Relaxed structures from a DFT study of these cases:
- an inhibitor layer of CF3COOH (bound by CF3COOH + OH* → C2O2F3* + H2O) on amorphous HfO2 with 6.7 OH per nm²
- a full inhibitor layer of CF3COOH (bound by CF3COOH + OH* → C2O2F3* + H2O) on amorphous HfO2 with 6.7 OH per nm²

They can include metastable forms and reference structures, such as a clean host or a free molecule. Learned potentials proposed many of the starting structures, and made any amorphous part.

A slab (C8F12H10Hf28O67), relaxed in r2SCAN+rVV10 with the first 49 atoms held:
125
Lattice="11.0452 0 0 -0.3012 10.8186 0 0 0 30" pbc="T T F"
H 3.936 6.808 6
O 4.147 7.473 6.655
H 0.503 1.544 7.021
H 2.618 3.776 7.005
O 1.034 0.885 7.479
O 1.971 3.436 7.627
H 6.892 8.544 7.691
O 1.544 9.102 7.87
O 9.528 8.735 8.066
Hf 3.057 7.979 8.209
H 4.377 10.627 8.22
O 2.018 6.307 8.3
O 4.565 9.685 8.312
O 6.901 8.257 8.61
Hf -0.088 9.996 8.559
O 10.165 4.413 8.75
Hf 2.333 1.742 8.914
O 4.261 1.958 8.916
Hf 1.026 4.792 8.981
H 6.879 6.044 8.958
O 9.872 0.572 9.287
O 6.962 5.309 9.578
O 7.571 2.533 9.751
Hf 8.725 8.243 9.782
O 1.72 0.124 9.932
Hf 5.617 9.168 10.042
O 1.548 3.061 10.13
Hf 8.717 4.309 10.109
O 3.958 7.954 10.117
Hf 5.618 2.347 10.356
O 9.403 6.454 10.389
O 10.53 9.066 10.431
O 5.564 0.263 10.567
Hf 8.797 1.012 10.78
O 7.66 9.826 10.836
O 0.983 5.385 10.872
O 5.046 4.194 10.951
O 6.887 7.56 10.973
O 9.74 2.813 11.216
Hf 6.206 5.764 11.69
O 1.466 8.172 11.661
Hf 0.733 10.249 11.7
Hf -0.152 6.857 11.828
Hf 0.517 3.438 11.92
O 7.726 4.499 11.956
O 4.279 2.079 12.061
O 6.846 1.814 12.203
Hf 3.387 7.977 12.179
O 5.192 9.052 12.168
O 9.986 0.196 12.244
O 1.028 1.487 12.36
O 4.175 6.131 12.357
O 10.274 5.05 12.577
O 2.818 10.171 12.578
Hf 5.185 0.313 12.682
Hf 4.033 3.959 12.777
O 9.377 8.106 12.788
Hf 7.355 8.717 12.786
O 2.086 4.087 13.233
O 6.786 6.863 13.454
Hf 7.481 3.172 13.55
O 5.804 4.38 13.56
O 6.656 10.463 13.61
O 0.413 9.903 13.695
O 0.397 6.845 13.922
Hf 10.764 1.056 14.01
O -0.025 3.141 14.064
O 8.837 1.76 14.185
O 2.89 8.071 14.212
O 4.354 0.248 14.628
Hf 10.32 5.115 14.556
Hf 10.091 8.607 14.73
Hf 2.241 10.023 14.657
O 3.885 3.1 14.794
O 8.351 4.71 14.754
H 5.794 4.93 14.942
O 7.88 8.657 14.919
O 1.682 1.15 15.043
O 6.476 2.01 14.972
Hf 1.839 3.195 15.121
Hf 7.881 0.309 15.274
Hf 7.539 6.6 15.305
O 9.539 10.499 15.303
Hf 1.77 6.916 15.51
O 9.547 6.788 15.606
O 0.902 4.952 15.752
O 3.413 5.831 15.809
O 0.835 8.702 15.814
O 5.989 5.339 15.87
Hf 4.804 1.69 15.968
O 10.711 2.174 16.388
O 3.17 9.349 16.647
O 6.333 0.118 16.682
O 8.604 1.642 16.995
O 2.969 3.16 17.022
C 9.694 2.26 17.094
Hf 4.401 4.858 17.096
O 5.533 3.07 17.44
H 6.497 3.131 17.437
O 7.148 7.246 17.35
O 3.758 0.568 17.515
H 6.511 0.057 17.625
C 3.452 10.129 17.565
F 9.368 4.529 17.657
O 1.533 6.85 17.709
H 2.556 2.884 17.849
C 9.743 3.342 18.204
O 5.625 5.986 18.436
C 6.581 6.793 18.364
O 3.02 5.429 18.628
C 1.983 6.144 18.624
F -0.064 3.501 18.69
F 3.94 8.208 18.899
C 3.83 9.538 18.94
F 8.919 3.091 19.216
F 5.02 10.029 19.34
F 7.797 8.409 19.624
C 7.161 7.244 19.728
F -0.107 6.298 19.751
F 2.918 9.866 19.852
C 1.204 6.195 19.961
F 8.039 6.314 20.133
F 1.433 5.112 20.705
F 1.608 7.274 20.651
F 6.208 7.356 20.65
